Relaxed structures from a DFT study of the aqueous cleavage of the Si-N bond of SiH3-NHSiH3 (a cluster model of hydrogen-rich nitride or polysilazane) by F⁻; 3 further explicit waters

They can include metastable forms and fragments. Learned potentials proposed many of the starting structures.

The reactants' complex (1 F, 13 H, 1 N, 3 O and 2 Si atoms, charge -1, singlet), relaxed in B3LYP-D4 in a continuum of water:
20
pbc="F F F"
Si -0.805 1.91 0.918
N -0.572 0.214 0.732
Si -1.253 -1.106 1.605
F 1.221 -0.569 -1.376
O 1.845 -2.637 0.082
O 2.287 1.804 -1.218
O -1.042 -0.6 -2.685
H -0.981 2.567 -0.404
H 0.33 2.595 1.596
H -2.022 2.126 1.741
H 0.114 -0.055 0.008
H -2.42 -0.605 2.374
H -1.697 -2.18 0.678
H -0.306 -1.729 2.571
H 1.622 -1.837 -0.466
H 2.03 -2.287 0.966
H 1.877 0.9 -1.295
H 1.636 2.403 -1.612
H -1.688 -0.32 -2.02
H -0.175 -0.595 -2.197

The products' complex (1 F, 13 H, 1 N, 3 O and 2 Si atoms, charge -1, singlet), relaxed in B3LYP-D4 in a continuum of water:
20
pbc="F F F"
Si 0.762 -1.746 -1.958
N -0.658 -1.474 -0.995
Si 0.391 1.434 1.74
F 0.967 0.029 2.779
O -0.125 2.762 0.628
O 0.015 -2.279 1.683
O -1.371 1.523 -1.413
H 0.606 -1.429 -3.406
H 1.851 -0.895 -1.422
H 1.133 -3.177 -1.841
H -1.457 -2.076 -1.206
H 0.946 2.357 2.772
H -0.998 0.928 1.942
H 1.254 0.897 0.657
H -0.231 -1.979 0.773
H -0.736 3.394 1.036
H 0.378 -1.476 2.115
H -0.838 1.678 -2.207
H -0.905 2.029 -0.691
H -0.983 -0.498 -0.985

An intermediate (1 F, 13 H, 1 N, 3 O and 2 Si atoms, charge -1, singlet), relaxed in B3LYP-D4 in a continuum of water:
20
pbc="F F F"
Si 0.35 -0.361 -1.756
N -0.909 -0.754 -0.623
Si -0.674 -1.128 1.087
F 0.971 0.03 0.846
O 3.441 -0.916 0.825
O -2.211 1.84 -0.456
O 0.171 2.612 0.928
H 1.571 -1.198 -1.629
H -0.221 -0.627 -3.107
H 0.749 1.066 -1.728
H -1.677 -1.282 -1.039
H 0.322 -2.157 1.496
H -1.008 -0.114 2.122
H -1.936 -1.983 1.227
H 3.537 -1.334 -0.044
H 2.513 -0.574 0.828
H -2.988 1.767 0.119
H -1.849 0.922 -0.51
H -0.692 2.492 0.48
H 0.541 1.7 0.933

An intermediate (1 F, 13 H, 1 N, 3 O and 2 Si atoms, charge -1, singlet), relaxed in B3LYP-D4 in a continuum of water:
20
pbc="F F F"
Si -0.83 1.073 1.428
N -0.272 -0.539 0.954
Si 1.751 -0.939 1.34
F 3.42 -1.266 1.641
O -0.578 -0.674 -1.767
O 1.416 0.936 -2.216
O -2.924 0.436 -1.783
H -2.307 1.113 1.549
H -0.222 1.418 2.735
H -0.374 2.022 0.391
H -0.813 -1.28 1.411
H 2.022 0.398 0.749
H 1.574 -2.116 0.457
H 1.367 -1.025 2.769
H -0.408 -0.673 -0.094
H -0.507 -1.533 -2.208
H 1.824 1.057 -1.346
H 0.65 0.285 -2.05
H -2.778 1.319 -2.151
H -2.009 -0.013 -1.81
